Relaxed crystal structures

Gd3In5O12 (P-3m1), relaxed in r2SCAN:
{"group": "P-3m1", "cell": {"a": 3.64, "c": 24.813}, "sites": [["In", "1a", 0, 0, 0], ["Gd", "1b", 0, 0, 0.5], ["Gd", "2c", 0, 0, 0.2479], ["In", "2d", "1/3", "2/3", 0.122], ["In", "2d", "2/3", "1/3", 0.374], ["O", "2d", "1/3", "2/3", 0.0365], ["O", "2c", 0, 0, 0.1231], ["O", "2d", "1/3", "2/3", 0.2072], ["O", "2d", "2/3", "1/3", 0.2888], ["O", "2c", 0, 0, 0.374], ["O", "2d", "2/3", "1/3", 0.4591]]}

Gd3In5O12 (P-6m2), relaxed in r2SCAN:
{"group": "P-6m2", "cell": {"a": 3.624, "c": 25.763}, "sites": [["In", "1c", "1/3", "2/3", 0], ["In", "2g", 0, 0, 0.1176], ["In", "2g", 0, 0, 0.3726], ["Gd", "2i", "2/3", "1/3", 0.2453], ["Gd", "1d", "1/3", "2/3", 0.5], ["O", "1a", 0, 0, 0], ["O", "2h", "1/3", "2/3", 0.0826], ["O", "2i", "2/3", "1/3", 0.1551], ["O", "2g", 0, 0, 0.2453], ["O", "2i", "2/3", "1/3", 0.3355], ["O", "2h", "1/3", "2/3", 0.4098], ["O", "1b", 0, 0, 0.5]]}

Gd3Ga5O12 (P-3m1), relaxed in r2SCAN:
{"group": "P-3m1", "cell": {"a": 3.451, "c": 23.501}, "sites": [["Ga", "1a", 0, 0, 0], ["Gd", "1b", 0, 0, 0.5], ["Gd", "2c", 0, 0, 0.2444], ["Ga", "2d", "1/3", "2/3", 0.1166], ["Ga", "2d", "2/3", "1/3", 0.3722], ["O", "2d", "1/3", "2/3", 0.0354], ["O", "2c", 0, 0, 0.1172], ["O", "2d", "1/3", "2/3", 0.1976], ["O", "2d", "2/3", "1/3", 0.2912], ["O", "2c", 0, 0, 0.3722], ["O", "2d", "2/3", "1/3", 0.4532]]}

Gd3In5S12 (P3m1), relaxed in r2SCAN:
{"group": "P3m1", "cell": {"a": 4.019, "c": 37.21}, "sites": [["S", "1b", "1/3", "2/3", 0], ["In", "1a", 0, 0, 0.0317], ["S", "1c", "2/3", "1/3", 0.0727], ["In", "1c", "2/3", "1/3", 0.138], ["S", "1a", 0, 0, 0.1646], ["S", "1c", "2/3", "1/3", 0.2451], ["Gd", "1a", 0, 0, 0.2802], ["S", "1b", "1/3", "2/3", 0.3249], ["In", "1b", "1/3", "2/3", 0.3898], ["S", "1a", 0, 0, 0.4163], ["S", "1b", "1/3", "2/3", 0.497], ["Gd", "1a", 0, 0, 0.5321], ["S", "1c", "2/3", "1/3", 0.5768], ["In", "1c", "2/3", "1/3", 0.6416], ["S", "1a", 0, 0, 0.6682], ["S", "1c", "2/3", "1/3", 0.7489], ["Gd", "1a", 0, 0, 0.784], ["S", "1b", "1/3", "2/3", 0.8287], ["In", "1b", "1/3", "2/3", 0.8936], ["S", "1a", 0, 0, 0.92]]}

Y3In5S12 (P2/c), relaxed in r2SCAN:
{"group": "P2/c", "cell": {"a": 79.76, "b": 3.991, "c": 6.902, "beta": 90.97}, "sites": [["Y", "4g", 0.0364, 0.25, 0.0904], ["Y", "4g", 0.2056, 0.25, 0.7898], ["Y", "4g", 0.279, 0.25, 0.8051], ["In", "4g", 0.0874, 0.25, 0.7679], ["In", "4g", 0.1546, 0.25, 0.4473], ["In", "4g", 0.33, 0.25, 0.1476], ["In", "4g", 0.3975, 0.2498, 0.8271], ["In", "4g", 0.4326, 0.2495, 0.8341], ["S", "4g", 0.0209, 0.25, 0.4209], ["S", "4g", 0.0576, 0.25, 0.7611], ["S", "4g", 0.1008, 0.25, 0.104], ["S", "4g", 0.1412, 0.25, 0.7781], ["S", "4g", 0.1845, 0.25, 0.4521], ["S", "4g", 0.2212, 0.25, 0.1264], ["S", "4g", 0.2634, 0.25, 0.4685], ["S", "4g", 0.3002, 0.25, 0.1428], ["S", "4g", 0.3434, 0.25, 0.8168], ["S", "4g", 0.3836, 0.2502, 0.4909], ["S", "4g", 0.4465, 0.2507, 0.5033], ["S", "4g", 0.4882, 0.0099, 0.2474]]}

Tl5Y3S12 (C2/m), relaxed in r2SCAN:
{"group": "C2/m", "cell": {"a": 7.08, "b": 4.017, "c": 37.414, "beta": 93.55}, "sites": [["Y", "2a", 0, 0, 0], ["Y", "4i", 0.1307, 0, 0.4002], ["Tl", "2d", 0.5, 0, 0.5], ["Tl", "4i", 0.6757, 0, 0.1001], ["Tl", "4i", 0.7411, 0, 0.3001], ["S", "4i", 0.345, 0, 0.0394], ["S", "4i", 0.0194, 0, 0.1558], ["S", "4i", 0.1927, 0, 0.2001], ["S", "4i", 0.0483, 0, 0.2444], ["S", "4i", 0.4502, 0, 0.3607], ["S", "4i", 0.8117, 0, 0.4396]]}

Tl5Y3S12 (C2), relaxed in r2SCAN:
{"group": "C2", "cell": {"a": 7.065, "b": 12.165, "c": 37.251, "beta": 90.09}, "sites": [["Tl", "2a", 0, 0, 0], ["Tl", "2a", 0, 0.3331, 0], ["Tl", "2a", 0, 0.6663, 0], ["Tl", "4c", 0.1594, 0.8291, 0.6052], ["Tl", "4c", 0.1621, 0.161, 0.5987], ["Tl", "4c", 0.1616, 0.1607, 0.801], ["Tl", "4c", 0.1617, 0.8311, 0.7954], ["Tl", "4c", 0.1668, 0.4971, 0.8031], ["Tl", "4c", 0.169, 0.4953, 0.5971], ["Y", "2b", 0, 0.3307, 0.5], ["Y", "2b", 0, 0.664, 0.5], ["Y", "2b", 0, 0.9969, 0.5], ["Y", "4c", 0.1662, 0.5001, 0.0998], ["Y", "4c", 0.166, 0.8326, 0.0998], ["Y", "4c", 0.1677, 0.1667, 0.0998], ["S", "4c", 0.0005, 0.666, 0.1381], ["S", "4c", 0.0007, 0.0007, 0.1394], ["S", "4c", 0.0019, 0.3329, 0.8599], ["S", "4c", 0.0316, 0.2139, 0.2998], ["S", "4c", 0.1537, 0.4918, 0.2561], ["S", "4c", 0.1559, 0.4897, 0.3444], ["S", "4c", 0.1635, 0.161, 0.3443], ["S", "4c", 0.1641, 0.1636, 0.4605], ["S", "4c", 0.1659, 0.1615, 0.2554], ["S", "4c", 0.166, 0.1665, 0.9396], ["S", "4c", 0.1664, 0.4975, 0.4606], ["S", "4c", 0.167, 0.4994, 0.9396], ["S", "4c", 0.1673, 0.8336, 0.9396], ["S", "4c", 0.1694, 0.831, 0.4607], ["S", "4c", 0.1777, 0.8292, 0.3439], ["S", "4c", 0.1777, 0.8296, 0.2552], ["S", "4c", 0.1907, 0.922, 0.2996], ["S", "4c", 0.2188, 0.406, 0.3]]}

Gd3In5O12 (P-3m1), relaxed in r2SCAN:
{"group": "P-3m1", "cell": {"a": 3.582, "c": 25.829}, "sites": [["In", "1a", 0, 0, 0], ["Gd", "1b", 0, 0, 0.5], ["Gd", "2c", 0, 0, 0.2476], ["In", "2d", "1/3", "2/3", 0.1214], ["In", "2d", "2/3", "1/3", 0.3738], ["O", "2d", "1/3", "2/3", 0.0373], ["O", "2d", "2/3", "1/3", 0.1212], ["O", "2d", "1/3", "2/3", 0.2057], ["O", "2d", "2/3", "1/3", 0.2895], ["O", "2d", "1/3", "2/3", 0.3738], ["O", "2d", "2/3", "1/3", 0.4581]]}
